Relaxed point defects in BeCN2 (Pna21)

Each is one defect in a periodic cell, named by the atoms that it adds and removes. Nearby atoms may have rearranged, and its site needn't be the most stable one. Unless it was free, the lattice is the bulk crystal's, which may come from another functional.

One interstitial H atom (Be32C32HN64, charge +1), loosely relaxed in r2SCAN:
129
Lattice="0 5.2807 -8.4697 0 -5.2807 -8.4697 -8.7828 5.2807 0" pbc="T T T"
N -8.521 5.83 -15.436
N -6.114 4.506 -15.25
C -0.298 -0.659 -14.818
Be -2.568 0.669 -14.826
Be -4.763 1.986 -14.822
C -6.886 3.306 -14.816
N -0.253 -0.538 -13.311
N -6.848 3.19 -13.309
N -2.45 3.193 -13.313
N -4.644 4.739 -13.312
N -2.662 0.788 -13.139
N -4.859 1.867 -13.136
N -0.465 1.871 -13.141
N -7.054 6.065 -13.133
Be -1.823 -0.649 -12.718
C -4.086 0.668 -12.7
C -6.279 1.985 -12.705
C -1.893 1.987 -12.702
Be -8.412 3.297 -12.708
Be -4.011 3.305 -12.705
Be -6.203 4.627 -12.718
C -8.478 5.951 -12.705
N -4.135 0.553 -11.196
N -6.317 2.096 -11.203
N -1.932 2.1 -11.198
N -8.522 5.844 -11.205
N -4.13 5.828 -11.198
N -6.321 7.373 -11.192
N -1.734 -0.759 -11.032
N -8.321 3.415 -10.971
N -3.913 3.425 -11.015
N -6.105 4.51 -11.028
N -1.722 4.508 -11.011
Be -0.431 -3.379 -10.644
C -2.504 -1.97 -10.588
C -4.688 -0.655 -10.578
C -0.334 -0.6 -10.61
Be -6.953 0.659 -10.584
Be -2.582 0.676 -10.589
Be -4.754 1.982 -10.584
Be -0.375 1.994 -10.584
C -6.818 3.309 -10.609
C -2.49 3.304 -10.579
C -4.679 4.627 -10.582
Be -6.958 5.949 -10.584
Be -8.45 3.216 -9.196
N -2.449 -2.087 -9.086
N -4.644 -0.538 -9.076
N -0.278 -0.522 -9.098
N -6.82 3.192 -9.096
N -2.45 3.191 -9.077
N -4.645 4.738 -9.078
N -0.249 4.731 -9.075
N -6.841 8.467 -9.076
N -0.487 -3.447 -8.932
N -7.052 0.784 -8.897
N -2.664 0.78 -8.901
N -4.861 1.866 -8.895
N -0.468 1.862 -8.895
N -7.058 6.056 -8.893
N -2.669 6.067 -8.901
N -4.857 7.147 -8.896
C -1.901 -3.295 -8.471
Be -4.013 -1.972 -8.468
Be -6.203 -0.662 -8.467
Be -1.826 -0.654 -8.464
C -8.476 0.655 -8.467
C -4.088 0.665 -8.459
C -6.28 1.982 -8.461
C -1.896 1.984 -8.464
Be -4.007 3.306 -8.466
Be -6.198 4.63 -8.467
Be -1.816 4.624 -8.469
C -8.481 5.949 -8.462
C -4.089 5.945 -8.462
C -6.28 7.265 -8.462
Be -8.4 8.582 -8.467
H -8.21 3.623 -7.668
N -1.927 -3.174 -6.969
N -4.133 0.55 -6.959
N -6.327 2.1 -6.952
N -1.932 2.099 -6.962
N -4.129 5.833 -6.96
N -6.325 7.38 -6.96
N -8.52 5.831 -6.948
N -3.915 -1.855 -6.782
N -1.718 -0.768 -6.776
N -3.914 3.424 -6.779
N -6.108 4.505 -6.772
N -1.721 4.509 -6.782
N -8.309 8.705 -6.781
N -8.297 3.44 -6.681
Be -0.388 -3.322 -6.351
Be -2.577 0.672 -6.354
C -2.495 -1.973 -6.344
C -4.688 -0.655 -6.344
C -0.327 -0.611 -6.298
Be -6.958 0.661 -6.35
Be -4.757 1.982 -6.346
Be -0.373 1.995 -6.35
C -6.833 3.302 -6.302
C -2.49 3.304 -6.348
C -4.679 4.628 -6.345
Be -6.954 5.951 -6.345
N -0.262 -0.531 -4.825
N -6.832 3.194 -4.827
N -2.452 3.193 -4.847
N -4.642 4.743 -4.844
N -2.662 0.781 -4.669
N -4.858 1.865 -4.658
N -0.468 1.868 -4.658
N -7.052 6.061 -4.661
Be -1.827 -0.655 -4.222
C -4.085 0.665 -4.231
C -6.278 1.982 -4.222
C -1.903 1.985 -4.238
Be -8.403 3.305 -4.216
Be -4.012 3.308 -4.234
Be -6.197 4.63 -4.222
C -8.475 5.948 -4.223
N -1.953 2.102 -2.737
N -8.517 5.815 -2.727
N -8.305 3.419 -2.542
N -3.921 3.424 -2.546
N -6.112 4.505 -2.542
C -0.296 -0.67 -2.108
Be -2.58 0.662 -2.116
Be -4.763 1.981 -2.113
C -6.878 3.299 -2.108

One interstitial H atom (Be32C32HN64, charge -1), loosely relaxed in r2SCAN:
129
Lattice="0 5.2807 -8.4697 0 -5.2807 -8.4697 -8.7828 5.2807 0" pbc="T T T"
N -8.52 5.893 -15.475
N -1.947 2.082 -15.443
N -6.058 4.465 -15.297
Be -2.575 0.592 -14.852
C -6.825 3.225 -14.864
Be -4.747 1.953 -14.834
C -8.506 4.689 -14.635
H -7.535 4.77 -14.204
N -0.285 -0.524 -13.271
N -6.831 3.17 -13.334
N -2.456 3.185 -13.326
N -4.648 4.727 -13.328
N -2.681 0.783 -13.148
N -4.869 1.859 -13.143
N -0.478 1.867 -13.13
N -7.048 6.085 -13.111
Be -1.842 -0.662 -12.786
C -4.096 0.659 -12.718
C -6.291 1.974 -12.709
C -1.906 1.976 -12.709
Be -8.423 3.296 -12.702
Be -4.014 3.297 -12.718
Be -6.197 4.615 -12.709
C -8.49 5.952 -12.656
N -4.142 0.544 -11.211
N -6.333 2.092 -11.207
N -1.945 2.093 -11.204
N -8.528 5.838 -11.177
N -4.139 5.824 -11.207
N -6.329 7.381 -11.193
N -1.731 -0.773 -11.04
N -8.317 3.418 -11.025
N -3.929 3.417 -11.031
N -6.122 4.498 -11.027
N -1.732 4.502 -11.028
Be -0.391 -3.302 -10.598
C -2.497 -1.976 -10.6
C -4.696 -0.662 -10.598
C -0.31 -0.659 -10.587
Be -6.971 0.66 -10.598
Be -2.579 0.656 -10.608
Be -4.773 1.975 -10.599
Be -0.386 1.988 -10.583
C -6.895 3.297 -10.591
C -2.503 3.296 -10.588
C -4.695 4.618 -10.591
Be -6.966 5.942 -10.589
N -2.458 -2.092 -9.093
N -4.648 -0.549 -9.098
N -0.267 -0.545 -9.084
N -6.854 3.186 -9.091
N -2.471 3.179 -9.099
N -4.659 4.731 -9.092
N -0.267 4.737 -9.081
N -6.85 8.461 -9.085
N -0.48 -3.417 -8.918
N -7.056 0.775 -8.922
N -2.673 0.77 -8.922
N -4.869 1.855 -8.92
N -0.476 1.868 -8.906
N -7.063 6.054 -8.912
N -2.675 6.064 -8.922
N -4.863 7.14 -8.92
C -1.905 -3.305 -8.476
Be -4.013 -1.983 -8.486
Be -6.203 -0.668 -8.492
Be -1.827 -0.662 -8.481
C -8.493 0.662 -8.47
C -4.093 0.658 -8.481
C -6.292 1.98 -8.48
C -1.91 1.979 -8.475
Be -8.419 3.297 -8.478
Be -4.03 3.295 -8.471
Be -6.221 4.618 -8.479
C -8.493 5.947 -8.472
C -4.095 5.935 -8.472
C -6.28 7.247 -8.484
Be -8.42 8.599 -8.459
Be -1.846 4.603 -8.417
N -4.135 0.542 -6.976
N -6.331 2.109 -6.981
N -1.969 2.092 -6.991
N -8.539 5.841 -6.969
N -4.168 5.817 -6.984
N -6.29 7.326 -6.983
N -3.906 -1.871 -6.797
N -1.732 -0.779 -6.795
N -8.332 3.422 -6.79
N -4.024 3.373 -6.786
N -6.153 4.507 -6.791
N -1.927 4.47 -6.831
N -8.234 8.686 -6.79
Be -0.397 -3.315 -6.358
C -2.494 -1.993 -6.363
C -4.675 -0.673 -6.372
C -0.311 -0.653 -6.359
Be -6.948 0.702 -6.385
Be -2.579 0.671 -6.369
Be -4.794 1.972 -6.355
Be -0.411 2.024 -6.371
C -6.906 3.304 -6.364
C -2.559 3.34 -6.414
C -4.723 4.601 -6.372
Be -6.977 5.931 -6.362
N -0.268 -0.541 -4.854
N -6.856 3.19 -4.851
N -2.488 3.178 -4.856
N -4.666 4.736 -4.857
N -2.676 0.774 -4.676
N -4.873 1.859 -4.666
N -0.484 1.871 -4.679
N -7.069 6.056 -4.674
C -1.919 1.992 -4.25
Be -4.021 3.302 -4.255
Be -1.828 -0.661 -4.245
C -4.097 0.655 -4.242
C -6.292 1.99 -4.223
Be -8.416 3.305 -4.241
Be -6.219 4.62 -4.246
C -8.498 5.947 -4.24
N -1.947 2.095 -2.74
N -8.534 5.829 -2.734
N -8.317 3.421 -2.552
N -3.925 3.421 -2.562
N -6.125 4.503 -2.557
C -0.31 -0.659 -2.109
Be -2.577 0.66 -2.123
Be -4.766 1.982 -2.129
C -6.893 3.3 -2.114
